Relaxed structures: Cmcm YSi(111) on Fd-3m Si(110)

2 cells of YSi(111) on 3 of Si(110), with [11-2] along [1-1-2]; the film is strained by +3.0% and −3.0% in the plane and +0.2% along its normal. The learned potential PET-MAD placed the film on the substrate, for up to three pairs of terminations. DFT then relaxed up to 6 Å on each side of the interface, with the rest of the substrate held and the rest of the film rigid, and the same atoms of each slab alone.

The interface (6 H, 92 Si and 20 Y atoms), relaxed in r2SCAN+rVV10:
118
Lattice="3.8403 5.431 0 -7.6806 5.431 0 0 0 50.4" pbc="T T F"
H 0.008 2.223 7.101
H -5.749 4.58 7.101
H -1.909 4.58 7.101
H 1.932 4.58 7.101
H -3.832 7.654 7.101
H 0.008 7.654 7.101
Si 0.008 1.355 8.317
Si -5.753 5.451 8.316
Si -1.913 5.451 8.316
Si 1.927 5.451 8.316
Si -3.832 6.786 8.317
Si 0.008 6.786 8.317
Si -3.835 2.723 10.217
Si 0.006 2.723 10.217
Si -5.754 4.077 10.215
Si -1.914 4.077 10.215
Si 1.927 4.077 10.215
Si -3.835 8.154 10.217
Si 0.004 1.359 12.129
Si -5.758 5.435 12.13
Si -1.918 5.435 12.13
Si 1.922 5.435 12.13
Si -3.836 6.79 12.129
Si 0.004 6.79 12.129
Si -3.84 2.716 14.044
Si 0 2.716 14.044
Si -5.76 4.073 14.044
Si -1.92 4.073 14.044
Si 1.92 4.073 14.044
Si -3.84 8.146 14.044
Si 0 1.358 15.964
Si -5.76 5.431 15.964
Si -1.92 5.431 15.964
Si 1.92 5.431 15.964
Si -3.84 6.789 15.964
Si 0 6.789 15.964
Si -3.84 2.716 17.884
Si 0 2.716 17.884
Si -5.76 4.073 17.884
Si -1.92 4.073 17.884
Si 1.92 4.073 17.884
Si -3.84 8.146 17.884
Si 0 1.358 19.804
Si -5.76 5.431 19.804
Si -1.92 5.431 19.804
Si 1.92 5.431 19.804
Si -3.84 6.789 19.804
Si 0 6.789 19.804
Si -3.84 2.716 21.724
Si 0 2.716 21.724
Si -5.76 4.073 21.724
Si -1.92 4.073 21.724
Si 1.92 4.073 21.724
Si -3.84 8.146 21.724
Si 0 1.358 23.644
Si -5.76 5.431 23.644
Si -1.92 5.431 23.644
Si 1.92 5.431 23.644
Si -3.84 6.789 23.644
Si 0 6.789 23.644
Si -3.805 2.737 25.56
Si -0.015 2.661 25.58
Si 1.88 4.05 25.569
Si -1.884 4.086 25.556
Si -3.856 8.157 25.561
Si -1.913 9.489 25.571
Si -1.864 5.533 27.409
Si -0.055 1.237 27.475
Si 1.846 5.333 27.544
Si -5.738 5.418 27.494
Si -3.822 6.792 27.468
Si 0.047 6.89 27.523
Si -1.79 4.212 29.307
Si -0.146 2.543 29.381
Si -1.968 9.503 29.436
Si -3.683 2.764 29.544
Si 1.855 3.882 29.45
Si -3.818 8.035 29.455
Si -0.973 5.275 31.324
Si -6.644 5.256 31.388
Y -3.808 5.832 31.417
Y 1.971 6.102 31.367
Y 0.845 2.801 32.055
Y -1.161 8.136 32.12
Si -4.047 8.881 32.396
Si -2.145 3.481 32.454
Si -3.486 4.618 34.132
Si 2.301 4.661 34.067
Y -6.352 5.273 34.279
Y -0.611 5.275 34.253
Y -1.755 2.043 34.897
Y -3.691 7.487 34.906
Si 1.094 2.729 35.059
Si -0.84 8.136 35.077
Si -0.239 3.884 36.857
Si -2.16 9.315 36.857
Y -3.157 4.552 37.04
Y 2.604 4.552 37.04
Y -6.22 6.754 37.654
Y -0.46 6.754 37.654
Si -1.455 1.99 37.835
Si -3.375 7.421 37.835
Si -2.737 3.162 39.605
Si -4.658 8.594 39.605
Y 0.113 3.813 39.791
Y -1.807 9.244 39.791
Y -2.953 6.024 40.391
Y 2.808 6.024 40.391
Si -5.863 6.698 40.568
Si -0.103 6.698 40.568
Si 0.519 2.382 42.449
Si -1.401 7.813 42.449
Y -2.382 3.118 42.507
Y -4.303 8.549 42.507
Y -5.529 5.356 43.104
Y 0.231 5.356 43.104
Si -2.728 5.995 43.339
Si 3.033 5.995 43.339

The strained slab of Cmcm YSi(111) alone (20 Si and 20 Y atoms), relaxed in r2SCAN+rVV10:
40
Lattice="3.8403 5.431 0 -7.6806 5.431 0 0 0 25.6" pbc="T T F"
Si -6.561 5.25 6.792
Si -0.801 5.25 6.792
Y -3.744 5.913 7.022
Y 2.017 5.913 7.022
Y 0.796 2.713 7.624
Y -1.124 8.144 7.624
Si -2.123 3.448 7.677
Si -4.043 8.879 7.676
Si -3.442 4.584 9.574
Si 2.319 4.584 9.574
Y -6.355 5.244 9.729
Y -0.594 5.245 9.729
Y -1.735 2.028 10.333
Y -3.655 7.459 10.333
Si 1.112 2.674 10.526
Si -0.808 8.104 10.526
Si -0.189 3.835 12.31
Si -2.109 9.266 12.31
Y -3.106 4.503 12.493
Y 2.654 4.503 12.493
Y -6.169 6.705 13.107
Y -0.409 6.705 13.107
Si -1.405 1.941 13.288
Si -3.325 7.372 13.288
Si -2.687 3.113 15.058
Si -4.607 8.544 15.058
Y 0.163 3.764 15.244
Y -1.757 9.195 15.244
Y -2.902 5.975 15.844
Y 2.858 5.975 15.844
Si -5.813 6.649 16.021
Si -0.052 6.649 16.021
Si 0.57 2.333 17.902
Si -1.351 7.764 17.902
Y -2.332 3.069 17.96
Y -4.252 8.5 17.96
Y -5.478 5.307 18.557
Y 0.282 5.307 18.557
Si -2.677 5.946 18.792
Si 3.083 5.946 18.792
